Relaxed structures: La2Rh3Zn

One point defect at a time was put into La2Rh3Zn: La-on-Rh antisite; H interstitial. The perfect cell has 24 atoms. Its lattice was held, and the atoms relaxed.

A neutral La-on-Rh antisite in La2Rh3Zn (R-3m), 24-atom cell, relaxed in r2SCAN:
{"group": "C2/m", "cell": {"a": 10.362, "b": 11.47, "c": 7.729, "beta": 98.69}, "sites": [["La", "2b", 0, 0.5, 0], ["La", "4i", 0.0972, 0, 0.3585], ["La", "4i", 0.1342, 0.5, 0.411], ["La", "8j", 0.1384, 0.2408, 0.1438], ["Rh", "2a", 0, 0, 0], ["Rh", "4f", 0.25, 0.25, 0.5], ["Rh", "8j", 0.1181, 0.3721, 0.7522], ["Rh", "8j", 0.1337, 0.1254, 0.7518], ["Zn", "4h", 0, 0.2459, 0.5], ["Zn", "4i", 0.2346, 0, 0.0119]]}

A neutral La-on-Rh antisite in La2Rh3Zn (R-3m), 24-atom cell, relaxed in PBEsol:
{"group": "C2/m", "cell": {"a": 10.301, "b": 11.266, "c": 7.633, "beta": 97.61}, "sites": [["La", "2b", 0, 0.5, 0], ["La", "4i", 0.1038, 0, 0.3653], ["La", "4i", 0.1336, 0.5, 0.4069], ["La", "8j", 0.1354, 0.24, 0.1405], ["Rh", "2a", 0, 0, 0], ["Rh", "4f", 0.25, 0.25, 0.5], ["Rh", "8j", 0.12, 0.3722, 0.752], ["Rh", "8j", 0.1313, 0.1254, 0.7514], ["Zn", "4h", 0, 0.2468, 0.5], ["Zn", "4i", 0.2354, 0, 0.0101]]}

A neutral H interstitial in La2Rh3Zn (R-3m), 24-atom cell, relaxed in r2SCAN:
25
Lattice="0 -6.6222 -3.985 5.735 -3.3111 3.985 -5.735 -3.3111 3.985" pbc="T T T"
Rh 0 -8.255 -1.981
Rh -1.424 -5.78 -1.994
Rh 1.424 -5.78 -1.994
La -2.864 -8.236 -0.441
La 2.864 -8.236 -0.441
La 0 -3.31 -0.385
Zn 0 -9.921 -0.003
La 0 -6.572 0.396
Rh -1.538 -9.096 1.944
Rh 1.538 -9.096 1.944
Rh 0 -11.55 2.02
Rh -2.898 -6.603 1.972
Rh 2.898 -6.603 1.972
Rh -1.431 -4.12 1.984
Rh 1.431 -4.12 1.984
H 0 -8.391 2.189
La 0 -6.511 3.698
Zn 0 -13.223 3.986
Zn -2.863 -8.243 3.982
Zn 2.863 -8.243 3.982
La -2.919 -4.942 4.327
La 2.919 -4.942 4.327
La 0 -9.939 4.398
Rh -1.435 -7.421 5.975
Rh 1.435 -7.421 5.975

A neutral H interstitial in La2Rh3Zn (R-3m), 24-atom cell, relaxed in PBEsol:
25
Lattice="0 -6.5046 -3.9936 5.6332 -3.2523 3.9936 -5.6332 -3.2523 3.9936" pbc="T T T"
Rh 0 -8.108 -1.992
Rh -1.396 -5.673 -2
Rh 1.396 -5.673 -2
La -2.813 -8.099 -0.461
La 2.813 -8.099 -0.461
La 0 -3.251 -0.437
Zn 0 -9.735 -0.002
La 0 -6.451 0.429
Rh -1.513 -8.95 1.948
Rh 1.513 -8.95 1.948
Rh 0 -11.354 2.013
Rh -2.835 -6.483 1.981
Rh 2.835 -6.483 1.981
Rh -1.406 -4.044 1.987
Rh 1.406 -4.044 1.987
H 0 -8.219 2.207
La 0 -6.375 3.669
Zn 0 -12.987 3.992
Zn -2.811 -8.099 3.989
Zn 2.811 -8.099 3.989
La 0 -9.748 4.418
La -2.874 -4.864 4.379
La 2.874 -4.864 4.379
Rh -1.41 -7.295 5.989
Rh 1.41 -7.295 5.989
